Relaxed surfaces of BaAlGeN3 (Pmc21)

Miller indices refer to the conventional cell with roughly a = 10.2 Å, b = 6.0 Å, c = 5.4 Å. A slab's termination, or an adsorbate's site, needn't be the most stable one. Unless it was free, the lattice is the bulk crystal's, which may come from another functional.

A (110) slab (8 Al, 8 Ba, 8 Ge and 24 N atoms), relaxed in r2SCAN:
48
Lattice="5.357 0 0 0 11.8048 0 0 0 24.6882" pbc="T T F"
Ba 0.074 4.381 7.67
N 0.774 1.713 7.948
N 0.77 7.272 7.947
Ba 0.031 10.883 7.912
Al 2.424 1.176 8.405
Ge 2.449 6.915 8.417
N 2.934 5.208 8.578
N 2.798 11.251 8.718
N 3.499 8.229 9.114
N 3.515 2.432 9.229
Ge 5.312 7.834 9.517
Al 5.314 1.935 9.598
Al 2.615 9.817 9.843
Ge 2.682 3.906 9.916
N 0.791 9.344 10.243
N 0.849 3.584 10.302
N 0.047 0.573 10.811
N 0.037 6.573 10.856
Ge 5.333 4.83 11.413
Al 5.293 10.65 11.367
Ba 2.728 0.926 11.512
N 3.523 4.294 11.573
Ba 2.688 6.915 11.559
N 3.486 10.004 11.587
N 0.807 4.852 13.101
Ba 0.01 7.941 13.129
N 0.845 10.562 13.115
Ba 0.05 2.124 13.176
Al 2.615 4.205 13.321
Ge 2.655 10.025 13.275
N 2.715 8.282 13.832
N 2.726 2.478 13.878
N 3.469 5.512 14.445
N 3.528 11.271 14.386
Al 5.293 5.038 14.845
Ge 0.003 10.949 14.773
Al 2.636 1.115 15.09
Ge 2.634 7.021 15.171
N 0.836 0.618 15.459
N 0.82 6.626 15.575
N 0.119 3.604 15.97
N 0.255 9.647 16.11
Al 5.103 1.874 16.283
Ge 5.127 7.94 16.271
N 3.452 1.337 16.74
N 3.449 7.583 16.742
Ba 2.71 3.972 16.776
Ba 2.752 10.475 17.018

A (120) slab (16 Al, 16 Ba, 16 Ge and 48 N atoms), relaxed in r2SCAN:
96
Lattice="5.357 0 0 0 21.1989 0 0 0 28.0345" pbc="T T F"
Ba 0.016 20.852 7.759
N 3.568 18.026 8.269
N 0.757 2.166 8.387
N 2.784 21 8.595
Al 2.411 1.546 8.701
Ba 0.035 4.789 8.728
Ge 5.13 17.596 8.878
Al 2.719 19.326 9.322
N 0.068 15.873 9.366
N 3.585 13.413 9.568
N 0.731 7.524 9.732
N 0.919 18.734 9.687
N 3.516 2.547 9.789
N 2.907 5.371 9.832
Ba 2.601 16.004 9.846
Ge 5.125 14.155 9.853
Al 5.315 1.982 10.057
Ge 2.412 7.058 10.089
Ba 5.297 10.827 10.512
Ge 2.659 3.789 10.812
N 0.077 0.376 10.904
N 0.834 3.396 11.1
N 3.474 8.145 11.083
Al 2.696 12.904 11.146
N 0.911 13.62 11.139
N 3.569 19.109 11.082
Al 5.355 19.784 11.074
Ge 5.269 7.616 11.396
N 2.703 11.126 11.487
Ba 2.742 0.572 11.687
Al 2.561 9.47 12.191
Ba 0.046 16.649 12.196
N 5.325 6.082 12.383
N 3.49 3.688 12.521
Ge 5.298 4.258 12.498
N 0.758 8.88 12.477
N 3.569 14.004 12.52
Ge 2.72 18.685 12.66
N 0.92 19.25 12.692
Al 5.339 13.393 12.852
N 2.767 16.849 12.877
Ba 2.634 6.246 13.139
N 0.023 11.737 13.594
Ge 2.719 15.169 13.657
Ba 0.023 1.196 13.75
Al 5.263 9.931 13.827
N 3.462 9.254 13.907
N 0.918 14.678 13.983
N 0.784 3.893 14.127
N 3.597 19.668 14.052
Al 2.585 3.216 14.207
Ba 2.702 11.951 14.284
N 2.701 1.41 14.441
Ge 0.041 19.177 14.378
Ba 5.313 6.901 14.896
N 0.089 17.497 15.157
Al 2.661 20.954 15.183
N 3.599 15.096 15.343
Ge 0.042 15.662 15.374
Ge 2.619 8.889 15.537
N 0.812 9.459 15.514
N 0.891 20.343 15.515
N 3.437 4.268 15.558
N 2.646 7.066 15.651
Al 5.24 3.677 15.843
Ba 2.725 17.697 15.838
Ba 0.064 12.575 16.348
N 0.025 2.022 16.547
Ge 2.591 5.532 16.639
Al 0.017 0.243 16.889
N 3.513 9.751 16.935
N 3.59 20.726 16.896
N 0.796 5.002 16.951
Al 2.677 14.563 16.96
N 0.89 15.237 16.952
N 2.755 12.772 17.13
Ge 5.338 9.358 17.223
Ba 2.618 2.321 17.522
Ge 5.091 6.089 17.945
Al 2.637 11.165 17.977
N 0.229 7.777 18.202
N 0.837 10.6 18.245
Ba 5.279 18.342 18.188
Ge 2.446 20.191 18.182
N 3.41 5.623 18.302
N 3.597 15.612 18.348
N 0.907 20.933 18.466
Al 0.041 15.02 18.713
N 2.747 18.473 18.668
Ge 2.452 16.75 19.156
Ba 2.714 8.358 19.306
Al 5.09 11.601 19.334
N 0.105 13.346 19.44
N 3.436 10.981 19.647
N 0.89 16.32 19.765
Ba 2.694 13.494 20.275

A (010) slab (8 Al, 8 Ba, 8 Ge and 24 N atoms), relaxed in r2SCAN:
48
Lattice="5.357 0 0 0 10.166 0 0 0 26.4055" pbc="T T F"
N 3.564 2.657 7.906
N 3.564 7.509 7.906
Ba 5.236 0 8.171
N 0.035 5.083 8.315
Ge 5.094 3.313 8.375
Ge 5.094 6.853 8.375
Ba 2.559 5.083 8.846
N 2.665 0 9.173
Al 2.665 1.79 9.311
Al 2.665 8.376 9.311
N 0.892 2.498 9.489
N 0.892 7.668 9.489
N 3.557 2.471 10.909
N 3.557 7.695 10.909
Al 5.327 1.791 11.075
Al 5.327 8.375 11.075
N 0.029 0 11.301
Ba 0.012 5.083 11.3
N 2.727 5.083 12.031
Ba 2.702 0 12.064
Ge 2.694 3.264 12.319
Ge 2.694 6.902 12.319
N 0.899 2.705 12.496
N 0.899 7.461 12.496
N 3.577 2.705 13.909
N 3.577 7.461 13.909
Ge 0.015 3.264 14.086
Ge 0.015 6.902 14.086
Ba 0.024 0 14.342
N 0.048 5.083 14.375
N 2.707 0 15.104
Ba 2.69 5.083 15.106
Al 2.648 1.791 15.33
Al 2.648 8.375 15.33
N 0.878 2.471 15.497
N 0.878 7.695 15.497
N 3.57 2.498 16.917
N 3.57 7.668 16.917
Al 5.343 1.79 17.095
Al 5.343 8.376 17.095
N 5.343 0 17.232
Ba 5.238 5.083 17.56
Ge 2.415 3.313 18.031
Ge 2.415 6.853 18.031
N 2.713 5.083 18.09
Ba 2.558 0 18.235
N 0.885 2.657 18.499
N 0.885 7.509 18.499

A (100) slab (4 Al, 4 Ba, 4 Ge and 12 N atoms), relaxed in r2SCAN:
24
Lattice="5.357 0 0 0 6.0007 0 0 0 25.966" pbc="T T F"
N 0.121 4.434 7.735
Ba 2.674 5.324 7.794
Ge 0.032 4.089 9.456
Ge 2.614 2.368 10.113
N 3.527 3.928 10.14
N 0.828 2.471 10.281
N 3.463 0.87 10.585
N 0.821 5.391 10.561
Al 5.316 0.961 11.108
Al 2.57 5.256 11.2
Ba 5.328 4.116 12.714
N 0.008 1.152 12.969
N 2.687 4.848 12.997
Ba 2.65 1.885 13.252
Al 5.249 0.744 14.766
Al 2.637 5.039 14.857
N 3.499 0.609 15.405
N 0.784 5.13 15.381
N 3.507 3.53 15.685
N 0.848 2.073 15.826
Ge 5.292 3.633 15.853
Ge 2.711 1.912 16.51
Ba 5.353 0.677 18.172
N 2.8 1.567 18.231

A (110) slab (12 Al, 12 Ba, 12 Ge and 36 N atoms), relaxed in r2SCAN with the first 36 atoms held:
72
Lattice="5.357 0 0 0 11.8048 0 0 0 29.8558" pbc="T T F"
Ba 2.678 0.954 11.377
Ge 5.329 4.783 11.435
Al 5.292 10.689 11.427
Ba 2.678 6.9 11.45
N 3.536 4.223 11.562
N 3.502 10.037 11.621
N 0.823 4.818 13.068
N 0.857 10.632 13.126
Ba 0 7.955 13.238
Ba 5.356 2.096 13.311
Al 2.613 4.166 13.262
Ge 2.651 10.072 13.253
N 2.677 2.473 13.95
N 2.71 8.356 13.918
N 3.502 5.533 14.279
N 3.536 11.342 14.328
Al 5.292 5.048 14.756
Ge 5.329 10.96 14.757
Al 2.613 1.052 15.099
Ge 2.651 6.945 15.098
N 0.857 6.563 15.528
N 0.823 0.567 15.577
N 5.355 3.628 15.906
N 0.031 9.549 15.938
Ba 2.678 4.005 16.545
Al 5.292 1.935 16.594
Ge 5.329 7.833 16.603
Ba 2.678 9.95 16.618
N 3.536 7.273 16.73
N 3.502 1.282 16.788
N 0.823 7.869 18.235
N 0.857 1.878 18.294
Ge 2.651 1.317 18.42
Al 2.613 7.216 18.429
Ba 0 11.006 18.406
Ba 5.356 5.146 18.479
Ba 0.067 4.413 7.676
N 0.768 1.723 7.917
N 0.773 7.327 7.958
Ba 0.025 10.876 7.959
Al 2.426 1.197 8.336
Ge 2.46 6.967 8.384
N 2.936 5.262 8.597
N 2.776 11.281 8.743
N 3.524 2.463 9.144
N 3.516 8.268 9.112
Al 5.311 1.947 9.572
Ge 5.322 7.844 9.558
Ge 2.684 3.908 9.883
Al 2.618 9.838 9.866
N 0.857 3.584 10.272
N 0.804 9.352 10.296
N 0.012 0.586 10.787
N 0.004 6.549 10.869
N 2.682 11.356 18.987
N 2.691 5.514 19.069
N 3.536 2.517 19.584
N 3.482 8.554 19.56
Ge 0.006 2.192 19.972
Al 5.297 8.068 19.99
Al 2.632 4.153 20.284
Ge 2.643 10.061 20.298
N 0.846 3.637 20.711
N 0.837 9.638 20.744
N 0.097 6.625 21.113
N 0.258 0.838 21.259
Al 5.104 4.903 21.52
Ge 5.139 10.939 21.472
N 3.446 4.378 21.939
Ba 2.704 7.029 21.897
N 3.451 10.578 21.897
Ba 2.746 1.688 22.18
